Relaxed structures from a DFT study of these cases:
- a Ga dangling bond (backed by two As and one O) with Si in place of the Ga near the interface of Al2O3 on cation-terminated In0.5Ga0.5As(001)
- a Ga dangling bond (backed by two As and one O) near the interface of Al2O3 on cation-terminated In0.5Ga0.5As(001)

They can include metastable forms and reference structures, such as a clean host or a free molecule. Learned potentials proposed many of the starting structures, and made any amorphous part.

A periodic cell (Al58As48Ga27HIn28O98Si, charge +1, net moment 1 μB), relaxed in HSE06:
261
Lattice="11.849 0 0 0 11.7451 0 0.4268 0.5867 31.418" pbc="T T T"
In 6.514 5.638 0.027
In 0.503 0.1 0.077
Ga 9.087 3.128 0.075
O 7.884 10.589 0.122
Ga 2.671 3.303 0.237
In 11.417 6.611 0.275
In 6.151 0.048 0.46
Ga 2.932 9.163 0.847
Ga 8.975 9.271 0.844
As 4.403 4.728 1.527
As 7.658 1.804 1.66
As 10.267 4.701 1.654
As 1.696 1.669 1.837
As 1.552 7.47 1.825
As 7.54 7.461 1.759
As 10.566 10.769 1.883
As 4.448 10.618 2.014
In 0.061 3.22 3.122
In 5.947 3.262 3.084
Ga 9.04 0.365 3.223
Ga 3.117 6.083 3.186
Ga 8.905 6.067 3.245
In 6.018 8.958 3.297
In 0.101 9.113 3.32
Ga 3.03 0.343 3.398
As 1.701 4.636 4.638
As 7.653 10.54 4.634
As 4.486 1.797 4.726
As 10.332 1.837 4.721
As 7.539 4.626 4.703
As 4.354 7.587 4.741
As 10.321 7.57 4.682
As 1.701 10.546 4.801
In 6.056 0.244 6.137
In 0.117 6.127 6.121
Ga 8.979 9.074 6.135
In 11.908 0.311 6.166
Ga 3.057 3.219 6.159
Ga 8.943 3.226 6.192
In 5.996 6.134 6.173
Ga 3.047 9.079 6.235
As 1.685 1.756 7.638
As 10.351 4.689 7.63
As 7.599 7.628 7.626
As 10.33 10.547 7.623
As 7.604 1.726 7.658
As 4.406 4.674 7.652
As 1.666 7.597 7.659
As 4.444 10.558 7.651
Ga 3.051 0.281 9.091
Ga 8.976 0.257 9.104
In 6.007 3.208 9.109
In 11.934 3.214 9.108
Ga 3.048 6.138 9.103
Ga 8.986 6.166 9.075
In 6.012 9.077 9.12
In 11.91 9.081 9.098
As 4.407 1.747 10.583
As 10.348 1.725 10.581
As 1.668 4.705 10.585
As 7.618 4.707 10.557
As 4.427 7.578 10.586
As 10.344 7.599 10.596
As 7.615 10.534 10.594
As 1.658 10.56 10.556
In 6.041 0.302 12.025
Ga 3.036 3.235 12.017
Ga 8.993 3.242 11.999
Ga 3.007 9.048 11.97
In 11.929 0.261 12.069
In 6.052 6.15 12.08
In 11.95 6.161 12.089
Ga 8.962 9.045 12.051
As 4.395 10.513 13.372
As 1.633 1.826 13.499
As 7.625 1.825 13.486
As 4.436 4.663 13.516
As 10.365 4.653 13.549
As 10.317 10.504 13.526
As 7.651 7.58 13.615
As 1.672 7.66 13.568
Ga 3.049 12.017 14.743
Ga 8.967 0.317 14.888
Ga 3.065 6.134 14.942
In 5.979 9.143 14.902
In 5.985 3.178 15.018
In 11.938 3.261 15.107
Ga 9.066 6.077 15.084
In 11.809 9.002 15.072
As 1.597 10.712 16.227
As 4.469 1.492 16.32
As 7.47 10.764 16.323
As 4.518 7.567 16.4
As 10.367 1.617 16.54
As 1.772 4.731 16.5
As 7.69 4.498 16.601
As 10.404 7.449 16.705
Ga 2.903 9.06 17.432
Ga 8.778 9.116 17.524
Ga 3.07 2.94 17.643
In 6.431 6.451 17.829
Si 8.867 2.767 18.008
In 0.464 0.493 18.058
O 1.536 8.012 18.169
In 5.973 12.051 18.213
In 0.52 6.202 18.323
O 7.397 8.171 18.404
O 1.628 2.148 18.596
O 7.987 1.667 18.856
O 4.35 3.346 18.944
O 2.817 10.037 19.099
O 8.759 10.193 19.126
O 3.392 6.028 19.526
O 4.347 0.699 19.589
Al 1.364 8.985 19.61
O 5.727 10.251 19.657
O 0.737 4.643 19.775
Al 4.597 4.845 19.804
O 6.087 5.838 19.799
Al 7.238 9.314 19.768
O 11.516 9.352 19.836
O 11.684 11.776 19.959
Al 1.183 2.98 20.087
Al 10.218 10.656 20.138
Al 4.044 10.791 20.164
O 11.835 6.985 20.47
Al 4.424 2.256 20.566
Al 8.07 1.515 20.756
O 6.341 2.219 20.825
O 11.488 2.521 20.806
Al 3.131 6.825 21.009
O 2.309 8.337 20.955
O 9.605 0.51 21.092
O 2.642 2.951 21.09
O 7.216 8.225 21.195
Al 0.493 5.538 21.261
Al 11.033 8.356 21.34
O 4.809 4.012 21.374
Al 6.23 6.723 21.37
O 9.611 9.552 21.407
O 8.627 3.132 21.456
Al 11.459 0.869 21.64
O 3.223 10.634 21.807
Al 10.342 3.308 21.949
Al 6.729 3.699 21.882
O 7.388 11.938 21.886
O 2.157 5.672 21.995
O 4.586 6.935 21.987
O 4.364 1.195 22.145
O 10.997 4.93 22.24
O 6.967 5.44 22.346
O 1.291 0.946 22.377
Al 3.096 4.091 22.448
O 9.926 7.4 22.459
Al 8.523 8.557 22.494
O 0.372 9.058 22.514
Al 2.187 9.261 22.479
Al 6.034 1.067 22.61
Al 9.023 11.486 22.791
Al 2.915 12.133 22.808
O 10.903 11.434 22.993
O 11.05 2.316 23.236
O 6.581 2.675 23.31
Al 10.309 6.052 23.502
O 1.634 3.757 23.605
O 2.914 8.106 23.63
O 4.193 4.763 23.689
O 8.576 9.965 23.656
Al 1.08 2.067 23.791
Al 3.832 6.567 23.812
O 7.632 7.685 23.822
Al 11.838 10.227 23.81
O 8.889 1.161 23.926
Al 7.316 5.982 24.036
O 1.818 10.33 24.063
O 8.985 5.177 24.235
O 2.842 1.304 24.343
O 6.228 0.454 24.362
O 11.787 6.372 24.439
Al 7.386 1.774 24.574
Al 1.211 5.116 24.731
O 5.304 6.811 24.742
Al 10.341 1.687 24.91
Al 8.201 8.942 25.09
Al 2.429 8.981 25.095
O 12.121 1.453 25.224
Al 5.063 4.683 25.247
O 6.826 4.783 25.23
O 2.661 5.943 25.244
O 11.051 9.562 25.229
O 6.383 9.55 25.389
O 9.505 7.565 25.538
Al 8.566 4.146 25.715
Al 11.432 7.779 25.709
O 10.273 3.367 25.783
Al 3.728 1.483 25.882
Al 5.423 8.166 25.899
Al 6.119 11.233 25.857
O 7.876 2.519 26.029
O 4.647 3.051 25.959
O 1.273 8.32 26.21
O 3.754 8.763 26.21
O 9.775 0.507 26.273
O 1.06 4.313 26.307
O 4.616 11.829 26.524
O 8.623 9.704 26.678
Al 10.313 10.514 26.692
Al 0.769 1.054 26.833
O 4.549 5.375 26.906
Al 2.643 5.112 27.02
O 2.422 1.494 27.111
Al 11.45 3.671 27.095
O 11.161 6.577 27.052
Al 9.398 6.663 27.051
O 6.595 7.479 27.082
O 12.121 11.184 27.057
O 8.734 5.061 27.248
O 6.982 12.061 27.208
Al 8.488 1.302 27.374
Al 2.63 8.101 27.594
Al 4.872 3.679 27.733
O 11.578 2.07 27.867
O 1.943 6.461 27.977
Al 7.656 8.851 28.025
Al 5.616 6.347 28.13
O 3.122 3.816 28.203
O 10.85 9.458 28.2
Al 12.133 6.213 28.448
O 4.191 7.573 28.401
O 6.085 9.714 28.432
Al 5.447 12.128 28.353
O 4.933 2.107 28.46
O 8.745 2.693 28.513
O 6.269 4.637 28.476
O 8.885 7.479 28.458
Al 0.399 10.409 28.603
Al 3.104 1.96 28.75
Al 8.006 4.244 28.719
O 11.777 4.5 28.684
O 1.994 9.534 28.677
O 9.271 12.086 28.833
O 3.742 11.909 29.129
Al 10.643 1.37 29.24
Al 10.012 8.486 29.449
Al 5.22 8.574 29.422
O 8.47 9.528 29.493
O 11.464 7.196 29.679
O 11.803 11.752 29.724
O 6.196 7.121 29.753
Al 3.057 10.483 29.752
Al 8.097 11.179 29.778
O 6.539 12.041 29.833
O 1.736 2.125 29.909
Al 0.655 3.531 30.018
O 8.317 4.759 30.441
O 10.9 2.672 30.55
O 4.203 9.386 30.575
H 4.145 3.244 30.687
O 1.501 4.634 31.072
O 10.447 8.795 31.179
O 2.175 10.785 31.24

A periodic cell (Al58As48Ga27HIn28O98Si), relaxed in HSE06:
261
Lattice="11.849 0 0 0 11.7451 0 0.4268 0.5867 31.418" pbc="T T T"
In 6.513 5.639 0.028
In 0.506 0.1 0.08
Ga 9.086 3.128 0.073
O 7.877 10.584 0.123
Ga 2.672 3.305 0.239
In 11.418 6.61 0.274
In 6.148 0.05 0.461
Ga 2.933 9.162 0.848
Ga 8.972 9.268 0.844
As 4.402 4.73 1.525
As 7.657 1.806 1.657
As 10.265 4.7 1.652
As 1.696 1.671 1.837
As 1.551 7.47 1.823
As 7.538 7.462 1.758
As 10.564 10.768 1.878
As 4.446 10.62 2.014
In 0.059 3.221 3.125
In 5.946 3.264 3.085
Ga 9.04 0.365 3.222
Ga 3.115 6.083 3.187
Ga 8.903 6.069 3.246
In 6.018 8.96 3.3
In 0.099 9.114 3.321
Ga 3.029 0.345 3.401
As 1.699 4.638 4.636
As 7.653 10.543 4.631
As 4.485 1.799 4.724
As 10.33 1.836 4.717
As 7.536 4.63 4.699
As 4.352 7.588 4.737
As 10.319 7.571 4.679
As 1.698 10.548 4.797
In 6.057 0.248 6.141
In 0.114 6.128 6.125
Ga 8.978 9.076 6.138
In 11.907 0.313 6.171
Ga 3.056 3.221 6.162
Ga 8.941 3.228 6.19
In 5.994 6.136 6.178
Ga 3.045 9.081 6.234
As 1.684 1.76 7.634
As 10.346 4.687 7.622
As 7.596 7.632 7.622
As 10.328 10.549 7.62
As 4.442 10.56 7.642
As 7.603 1.733 7.652
As 4.404 4.676 7.65
As 1.663 7.602 7.652
Ga 3.053 0.283 9.092
Ga 8.977 0.265 9.106
In 6.005 3.211 9.117
In 11.928 3.216 9.111
Ga 3.043 6.142 9.104
Ga 8.982 6.163 9.075
In 6.01 9.085 9.123
In 11.909 9.083 9.102
As 1.659 10.566 10.548
As 4.407 1.748 10.579
As 10.349 1.727 10.58
As 1.659 4.711 10.575
As 7.615 4.709 10.556
As 4.423 7.583 10.577
As 10.341 7.593 10.581
As 7.61 10.551 10.582
In 6.049 0.318 12.041
Ga 3.027 3.238 12.013
Ga 8.989 3.241 12.011
Ga 3.006 9.054 11.972
Ga 8.96 9.051 12.031
In 11.937 0.266 12.078
In 6.043 6.156 12.084
In 11.937 6.155 12.096
As 4.396 10.522 13.367
As 1.637 1.835 13.502
As 7.624 1.833 13.499
As 4.422 4.663 13.499
As 10.317 10.496 13.498
As 10.355 4.656 13.551
As 7.646 7.606 13.584
As 1.665 7.661 13.555
Ga 3.065 0.286 14.755
Ga 9.008 0.326 14.89
Ga 3.058 6.135 14.934
In 5.978 9.15 14.904
In 6.013 3.25 15.037
In 11.901 3.229 15.127
Ga 9 6.068 15.074
In 11.812 9.017 15.063
As 1.599 10.724 16.225
As 4.506 1.511 16.314
As 7.476 10.773 16.305
As 4.508 7.567 16.39
As 10.301 1.645 16.546
As 1.761 4.721 16.485
As 7.717 4.523 16.589
As 10.393 7.452 16.669
Ga 2.9 9.062 17.411
Ga 8.771 9.114 17.502
Ga 3.071 2.928 17.631
In 6.449 6.439 17.785
In 0.392 0.532 17.998
In 6.052 0.365 18.228
O 1.534 8.009 18.161
Si 8.973 2.814 18.319
In 0.497 6.201 18.298
O 7.388 8.17 18.387
O 1.627 2.136 18.585
O 7.949 1.59 18.906
O 4.347 3.339 18.944
O 2.839 10.022 19.093
O 8.768 10.171 19.123
O 3.389 6.019 19.521
O 4.369 0.702 19.589
Al 1.38 8.991 19.596
O 5.747 10.255 19.667
O 0.739 4.635 19.761
Al 4.602 4.844 19.788
O 6.085 5.843 19.781
Al 7.24 9.301 19.754
O 11.537 9.351 19.854
O 11.665 11.779 19.929
Al 1.182 2.972 20.071
Al 10.22 10.641 20.127
Al 4.065 10.791 20.145
O 11.819 6.97 20.467
Al 4.415 2.252 20.563
Al 8.057 1.488 20.781
O 11.502 2.509 20.825
O 6.328 2.206 20.866
Al 3.128 6.817 20.999
O 2.302 8.327 20.952
O 9.605 0.495 21.113
O 2.636 2.943 21.085
Al 0.49 5.525 21.244
O 7.225 8.214 21.19
Al 11.043 8.347 21.341
O 4.803 4.017 21.369
Al 6.23 6.715 21.35
O 9.622 9.542 21.409
O 8.613 3.106 21.504
Al 11.463 0.845 21.614
O 3.225 10.63 21.798
Al 10.34 3.292 21.949
Al 6.729 3.693 21.896
O 7.385 11.932 21.92
O 2.153 5.666 21.992
O 4.586 6.931 21.98
O 4.35 1.199 22.155
O 10.998 4.918 22.235
O 6.966 5.44 22.345
O 1.285 0.933 22.378
Al 3.099 4.087 22.435
O 9.93 7.394 22.466
Al 8.527 8.551 22.488
O 0.377 9.045 22.527
Al 2.192 9.256 22.469
Al 6.022 1.08 22.611
Al 9.029 11.483 22.8
Al 2.911 12.123 22.806
O 10.91 11.434 23.003
O 11.046 2.329 23.258
O 6.565 2.684 23.335
Al 10.316 6.037 23.491
O 1.64 3.748 23.605
O 2.92 8.103 23.626
O 4.192 4.76 23.685
O 8.585 9.958 23.658
Al 1.068 2.064 23.783
Al 3.839 6.564 23.793
O 7.634 7.685 23.826
Al 11.845 10.222 23.81
O 8.889 1.152 23.945
Al 7.32 5.982 24.03
O 1.825 10.327 24.062
O 8.988 5.178 24.239
O 2.837 1.29 24.348
O 6.217 0.459 24.373
O 11.786 6.363 24.441
Al 7.383 1.771 24.579
Al 1.216 5.109 24.723
O 5.301 6.81 24.738
Al 10.343 1.69 24.913
Al 8.206 8.94 25.088
Al 2.432 8.975 25.088
O 12.123 1.456 25.23
Al 5.063 4.683 25.24
O 6.827 4.79 25.232
O 2.662 5.939 25.242
O 11.057 9.562 25.233
O 6.385 9.551 25.393
O 9.506 7.569 25.545
Al 8.564 4.148 25.716
Al 11.433 7.773 25.703
O 10.268 3.367 25.797
Al 3.728 1.48 25.877
Al 5.425 8.164 25.891
Al 6.12 11.234 25.861
O 7.872 2.52 26.035
O 4.644 3.052 25.96
O 1.276 8.316 26.207
O 3.756 8.761 26.208
O 9.781 0.509 26.287
O 1.061 4.313 26.306
O 4.618 11.831 26.536
O 8.625 9.706 26.678
Al 10.317 10.513 26.69
Al 0.774 1.054 26.834
O 4.55 5.376 26.903
Al 2.643 5.113 27.012
O 2.426 1.494 27.114
Al 11.454 3.669 27.095
O 11.162 6.576 27.053
Al 9.399 6.664 27.052
O 6.593 7.481 27.082
O 12.127 11.183 27.058
O 6.986 12.061 27.214
O 8.729 5.064 27.25
Al 8.489 1.306 27.377
Al 2.631 8.101 27.589
Al 4.87 3.681 27.729
O 11.585 2.07 27.872
O 1.945 6.461 27.975
Al 7.657 8.853 28.022
Al 5.614 6.348 28.128
O 3.121 3.819 28.201
O 10.852 9.461 28.202
Al 12.136 6.213 28.446
O 4.19 7.573 28.403
O 6.087 9.714 28.437
Al 5.447 12.134 28.352
O 4.934 2.112 28.464
O 8.738 2.696 28.517
O 6.265 4.639 28.477
O 8.885 7.481 28.46
Al 0.403 10.408 28.603
Al 8.002 4.247 28.719
O 11.779 4.5 28.685
O 1.997 9.534 28.676
Al 3.105 1.964 28.75
O 9.272 12.092 28.844
O 3.744 11.913 29.134
Al 10.65 1.366 29.243
Al 10.014 8.487 29.448
Al 5.22 8.574 29.421
O 8.473 9.531 29.49
O 11.468 7.197 29.677
O 11.809 11.749 29.725
O 6.195 7.12 29.753
Al 3.059 10.484 29.752
Al 8.095 11.181 29.779
O 6.537 12.042 29.835
O 1.738 2.126 29.91
Al 0.657 3.531 30.018
O 8.316 4.763 30.44
O 10.902 2.672 30.55
O 4.205 9.386 30.575
H 4.143 3.243 30.686
O 1.503 4.636 31.07
O 10.446 8.793 31.178
O 2.176 10.783 31.239

A periodic cell (Al58As48Ga27HIn28O98Si, charge -1, net moment 1 μB), relaxed in HSE06:
261
Lattice="11.849 0 0 0 11.7451 0 0.4268 0.5867 31.418" pbc="T T T"
In 6.522 5.621 0.031
In 0.479 0.113 0.056
Ga 9.101 3.136 0.086
O 7.867 10.585 0.114
Ga 2.662 3.302 0.225
In 11.439 6.609 0.27
In 6.154 0.064 0.455
Ga 2.924 9.181 0.848
Ga 8.975 9.275 0.824
As 4.405 4.725 1.522
As 7.664 1.814 1.66
As 10.278 4.712 1.655
As 7.547 7.463 1.742
As 1.693 1.668 1.821
As 1.56 7.478 1.825
As 10.56 10.776 1.87
As 4.452 10.631 2.006
In 0.075 3.228 3.116
In 5.955 3.273 3.087
Ga 9.048 0.374 3.22
Ga 3.133 6.091 3.18
Ga 8.914 6.084 3.238
In 6.029 8.967 3.281
In 0.102 9.128 3.311
Ga 3.035 0.356 3.389
As 1.716 4.644 4.623
As 7.662 10.548 4.617
As 4.494 1.804 4.715
As 10.346 1.848 4.707
As 7.552 4.643 4.69
As 4.37 7.597 4.726
As 10.329 7.583 4.669
As 1.709 10.557 4.785
In 6.07 0.254 6.128
In 0.132 6.139 6.106
Ga 8.992 9.09 6.128
In 11.925 0.326 6.162
Ga 3.072 3.231 6.153
Ga 8.965 3.248 6.18
In 6.013 6.15 6.171
Ga 3.06 9.091 6.221
As 7.626 1.747 7.62
As 1.703 1.771 7.623
As 4.426 4.683 7.634
As 10.373 4.707 7.613
As 1.681 7.606 7.63
As 7.615 7.647 7.611
As 4.459 10.566 7.628
As 10.344 10.563 7.603
Ga 3.075 0.292 9.081
Ga 8.997 0.292 9.085
In 6.038 3.218 9.094
In 11.959 3.236 9.107
Ga 3.065 6.149 9.087
Ga 9.012 6.192 9.069
In 6.027 9.096 9.118
In 11.929 9.091 9.078
As 7.65 4.716 10.521
As 1.682 10.563 10.519
As 10.371 1.749 10.557
As 4.449 1.75 10.551
As 1.704 4.716 10.57
As 4.439 7.587 10.556
As 10.36 7.634 10.577
As 7.623 10.589 10.55
In 6.062 0.322 12.05
In 11.96 0.271 12.04
Ga 3.094 3.237 12.004
Ga 9.027 3.272 12.001
In 6.072 6.15 12.042
Ga 3.025 9.058 11.962
Ga 8.976 9.126 12.018
In 11.97 6.176 12.067
As 1.716 1.783 13.438
As 4.413 10.51 13.362
As 7.653 1.85 13.475
As 4.505 4.649 13.497
As 10.401 4.681 13.52
As 1.684 7.675 13.54
As 7.629 7.668 13.496
As 10.313 10.591 13.499
Ga 3.087 11.992 14.79
Ga 3.122 6.142 14.891
Ga 9.031 6.204 14.938
In 5.992 9.158 14.926
Ga 8.975 0.383 14.965
In 11.99 3.184 15.017
In 11.817 9.085 15.015
In 6.04 3.167 15.078
As 1.599 10.696 16.269
As 7.437 10.799 16.319
As 4.553 1.422 16.364
As 1.882 4.624 16.355
As 7.784 4.677 16.441
As 4.471 7.575 16.396
As 10.372 1.784 16.55
As 10.358 7.544 16.571
Ga 2.74 8.914 17.519
Ga 8.721 9.139 17.502
Ga 3.111 2.864 17.631
Si 9.659 3.784 17.77
In 6.41 6.44 17.787
In 0.401 0.526 18.043
In 0.266 5.886 17.965
O 1.387 7.758 18.166
In 6.068 0.351 18.39
O 7.338 8.164 18.368
O 1.615 2.172 18.572
O 7.805 1.119 19.019
O 4.36 3.291 18.959
O 2.722 9.852 19.122
O 8.739 10.074 19.171
O 3.496 6.022 19.519
O 4.251 0.64 19.631
O 0.744 4.7 19.725
Al 1.119 8.547 19.704
O 5.653 10.172 19.683
Al 4.646 4.794 19.794
O 6.15 5.778 19.784
Al 7.177 9.276 19.755
O 11.402 9.334 19.879
O 11.626 11.777 19.937
Al 1.174 3.02 20.055
Al 3.945 10.696 20.11
Al 10.156 10.667 20.143
Al 4.376 2.202 20.589
O 11.921 7.127 20.601
Al 8.019 1.405 20.714
O 11.499 2.527 20.795
O 6.276 2.172 20.921
Al 3.196 6.789 21.001
O 2.329 8.267 20.994
O 2.614 2.95 21.081
O 9.615 0.502 21.166
Al 0.524 5.587 21.211
O 7.223 8.194 21.198
Al 6.255 6.678 21.349
O 8.592 3.091 21.447
O 4.789 4.012 21.388
Al 10.968 8.429 21.433
O 9.572 9.647 21.527
Al 11.44 0.859 21.621
O 3.186 10.614 21.809
Al 10.318 3.304 21.899
Al 6.773 3.656 21.886
O 2.185 5.65 21.976
O 4.627 6.921 22.013
O 7.375 11.905 21.967
O 4.321 1.205 22.202
O 10.993 4.95 22.161
O 6.997 5.414 22.346
O 1.267 0.936 22.383
Al 3.116 4.082 22.43
O 9.877 7.42 22.487
Al 8.466 8.583 22.532
Al 2.181 9.243 22.465
Al 6.016 1.094 22.6
O 0.362 9.098 22.557
Al 9.016 11.462 22.811
Al 2.889 12.104 22.818
O 10.904 11.482 23.091
O 11.033 2.363 23.235
O 6.576 2.698 23.355
Al 10.328 6.031 23.45
O 1.64 3.757 23.608
O 2.909 8.102 23.647
O 4.185 4.765 23.702
O 8.541 9.964 23.732
Al 1.062 2.076 23.773
Al 3.833 6.565 23.798
O 7.594 7.677 23.858
Al 11.857 10.265 23.855
O 8.871 1.154 23.96
Al 7.367 5.958 24.015
O 1.833 10.343 24.097
O 9.018 5.166 24.228
O 6.186 0.475 24.394
O 2.813 1.292 24.36
O 11.779 6.363 24.427
Al 7.369 1.77 24.591
Al 1.212 5.107 24.724
O 5.258 6.796 24.794
Al 10.342 1.671 24.875
Al 8.178 8.928 25.131
Al 2.428 8.981 25.101
O 12.115 1.472 25.224
Al 5.073 4.719 25.246
O 6.846 4.806 25.241
O 2.651 5.935 25.265
O 11.051 9.556 25.251
O 6.36 9.547 25.435
O 9.485 7.567 25.565
Al 8.571 4.134 25.711
Al 11.423 7.772 25.698
O 10.258 3.348 25.788
Al 3.721 1.492 25.87
Al 5.404 8.157 25.923
Al 6.098 11.24 25.862
O 4.644 3.068 25.965
O 7.852 2.519 26.062
O 1.268 8.308 26.214
O 3.742 8.777 26.236
O 9.78 0.498 26.284
O 1.046 4.316 26.31
O 4.605 11.844 26.555
O 8.615 9.694 26.716
Al 10.306 10.506 26.698
Al 0.765 1.061 26.826
O 4.554 5.377 26.931
Al 2.637 5.115 27.012
O 2.418 1.503 27.115
Al 11.438 3.664 27.085
O 11.16 6.575 27.05
Al 9.397 6.653 27.061
O 6.591 7.478 27.109
O 12.124 11.188 27.058
O 6.972 12.054 27.222
O 8.75 5.042 27.255
Al 8.487 1.282 27.36
Al 2.618 8.103 27.598
Al 4.869 3.683 27.727
O 11.581 2.075 27.873
O 1.943 6.459 27.989
Al 5.617 6.336 28.143
Al 7.659 8.831 28.05
O 3.115 3.821 28.204
O 10.851 9.462 28.215
Al 12.132 6.207 28.441
O 4.185 7.575 28.412
Al 5.433 12.148 28.35
O 4.927 2.121 28.478
O 8.818 2.671 28.532
O 6.289 4.619 28.477
O 8.891 7.458 28.48
O 6.107 9.703 28.489
Al 12.236 10.431 28.611
Al 3.096 1.971 28.744
Al 8.029 4.219 28.716
O 11.763 4.499 28.682
O 1.98 9.541 28.687
O 9.246 12.06 28.829
O 3.735 11.918 29.14
Al 10.578 1.41 29.219
Al 5.212 8.563 29.44
Al 10.024 8.477 29.456
O 8.478 9.503 29.525
O 11.468 7.186 29.68
O 11.769 11.779 29.718
O 6.178 7.1 29.772
Al 3.049 10.488 29.751
Al 8.067 11.156 29.766
O 6.526 12.052 29.835
O 1.74 2.136 29.916
Al 0.648 3.534 30.007
O 8.325 4.744 30.439
O 10.898 2.681 30.559
O 4.189 9.388 30.581
H 4.149 3.265 30.677
O 1.493 4.642 31.063
O 10.473 8.798 31.183
O 2.164 10.797 31.238
